Relaxed crystal structures

CsCd4As3 (R-3m), relaxed in r2SCAN:
{"group": "R-3m", "cell": {"a": 4.516, "c": 38.522}, "sites": [["Cs", "3a", 0, 0, 0], ["Cd", "6c", 0, 0, 0.1963], ["Cd", "6c", 0, 0, 0.4163], ["As", "3b", 0, 0, 0.5], ["As", "6c", 0, 0, 0.2652]]}

KZn4Sb3 (P4/mmm), relaxed in r2SCAN:
{"group": "P4/mmm", "cell": {"a": 4.385, "c": 10.975}, "sites": [["K", "1a", 0, 0, 0], ["Zn", "4i", 0, 0.5, 0.3406], ["Sb", "1b", 0, 0, 0.5], ["Sb", "2h", 0.5, 0.5, 0.2005]]}

NaZn4Sb3 (P-6m2), relaxed in r2SCAN:
{"group": "P-6m2", "cell": {"a": 4.423, "c": 11.859}, "sites": [["Na", "1a", 0, 0, 0], ["Zn", "2h", "1/3", "2/3", 0.396], ["Zn", "2i", "2/3", "1/3", 0.2369], ["Sb", "1f", "2/3", "1/3", 0.5], ["Sb", "2h", "1/3", "2/3", 0.1776]]}

NaHg4As3 (R-3m), relaxed in r2SCAN:
{"group": "R-3m", "cell": {"a": 4.487, "c": 35.833}, "sites": [["Na", "3a", 0, 0, 0], ["Hg", "6c", 0, 0, 0.2007], ["Hg", "6c", 0, 0, 0.389], ["As", "3b", 0, 0, 0.5], ["As", "6c", 0, 0, 0.2765]]}

LiZn4As3 (R-3m), relaxed in r2SCAN:
{"group": "R-3m", "cell": {"a": 4.112, "c": 31.202}, "sites": [["Li", "3a", 0, 0, 0], ["Zn", "6c", 0, 0, 0.2011], ["Zn", "6c", 0, 0, 0.4033], ["As", "3b", 0, 0, 0.5], ["As", "6c", 0, 0, 0.2797]]}

NaCd4Sb3 (R-3m), relaxed in r2SCAN:
{"group": "R-3m", "cell": {"a": 4.744, "c": 35.844}, "sites": [["Na", "3a", 0, 0, 0], ["Cd", "6c", 0, 0, 0.2009], ["Cd", "6c", 0, 0, 0.4069], ["Sb", "3b", 0, 0, 0.5], ["Sb", "6c", 0, 0, 0.28]]}

NaZn4As3 (P-3m1), relaxed in r2SCAN:
{"group": "P-3m1", "cell": {"a": 4.115, "c": 11.266}, "sites": [["Na", "1a", 0, 0, 0], ["Zn", "2d", "1/3", "2/3", 0.4053], ["Zn", "2d", "2/3", "1/3", 0.1979], ["As", "1b", 0, 0, 0.5], ["As", "2d", "1/3", "2/3", 0.1833]]}

NaCd4As3 (P-3m1), relaxed in r2SCAN:
{"group": "P-3m1", "cell": {"a": 4.444, "c": 11.653}, "sites": [["Na", "1a", 0, 0, 0], ["Cd", "2d", "1/3", "2/3", 0.3982], ["Cd", "2d", "2/3", "1/3", 0.1962], ["As", "1b", 0, 0, 0.5], ["As", "2d", "1/3", "2/3", 0.1652]]}

NaZn4Bi3 (R-3m), relaxed in r2SCAN:
{"group": "R-3m", "cell": {"a": 4.529, "c": 35.736}, "sites": [["Na", "3a", 0, 0, 0], ["Zn", "6c", 0, 0, 0.2004], ["Zn", "6c", 0, 0, 0.4138], ["Bi", "3b", 0, 0, 0.5], ["Bi", "6c", 0, 0, 0.2762]]}

NaZn4As3 (R3m), relaxed in r2SCAN:
{"group": "R3m", "cell": {"a": 4.124, "c": 33.474}, "sites": [["Na", "3a", 0, 0, 0], ["Zn", "3a", 0, 0, 0.7418], ["Zn", "3a", 0, 0, 0.4614], ["Zn", "3a", 0, 0, 0.1917], ["Zn", "3a", 0, 0, 0.5961], ["As", "3a", 0, 0, 0.3887], ["As", "3a", 0, 0, 0.8269], ["As", "3a", 0, 0, 0.2655]]}
